Relaxed surfaces of Cd2SnSiP4 (I-4)

Miller indices refer to the conventional cell with roughly a = 5.8 Å, c = 11.2 Å. A slab's termination, or an adsorbate's site, needn't be the most stable one. Unless it was free, the lattice is the bulk crystal's, which may come from another functional.

A (101) slab (12 Cd, 24 P, 6 Si and 6 Sn atoms), relaxed in r2SCAN with the first 22 atoms held:
48
Lattice="6.8866 0 0 -1.9849 10.5356 0 0 0 29.8088" pbc="T T F"
Cd 4.436 1.14 11.843
Cd 0 6.408 11.843
P 3.366 3.413 12.333
P -1.069 8.68 12.333
Cd 0.992 2.742 13.128
Cd 3.443 8.01 13.128
P -0.054 4.965 13.955
P 2.397 10.233 13.955
Sn 4.436 4.344 14.414
Sn 0 9.612 14.414
P 0.681 1.113 15.119
P 3.132 6.38 15.119
Si 5.428 0.679 15.7
Si 0.992 5.946 15.7
P 4.412 2.62 16.249
P -0.024 7.887 16.249
Cd 1.985 2.281 16.986
Cd 4.436 7.548 16.986
P 0.915 4.553 17.476
P 3.366 9.821 17.476
Cd 5.428 3.883 18.271
Cd 0.992 9.15 18.271
P 6.209 0.944 7.624
Cd 3.86 1.717 8.497
P 2.505 3.886 8.617
Cd -0.94 7.382 8.596
P 4.483 9.591 8.835
Sn 2.038 8.261 9.021
Sn 0.195 2.928 9.177
P 5.632 5.118 9.831
P 1.063 10.4 10.059
Si 3.424 4.78 10.492
Si -1.071 10.2 10.665
P 2.497 6.761 11.065
P -0.044 1.564 11.25
P 2.036 0.894 19.106
P 4.197 6.023 19.06
Sn 6.477 0.273 19.513
Sn 1.781 5.442 19.66
P 0.473 7.538 20.322
Si 5.156 7.488 20.324
P 5.283 2.322 20.399
Si 3.069 1.949 20.918
P 4.217 9.116 21.404
P 2.207 3.931 21.576
Cd 1.577 9.365 21.75
Cd 0.39 2.125 22.099
P 2.639 0.896 22.806
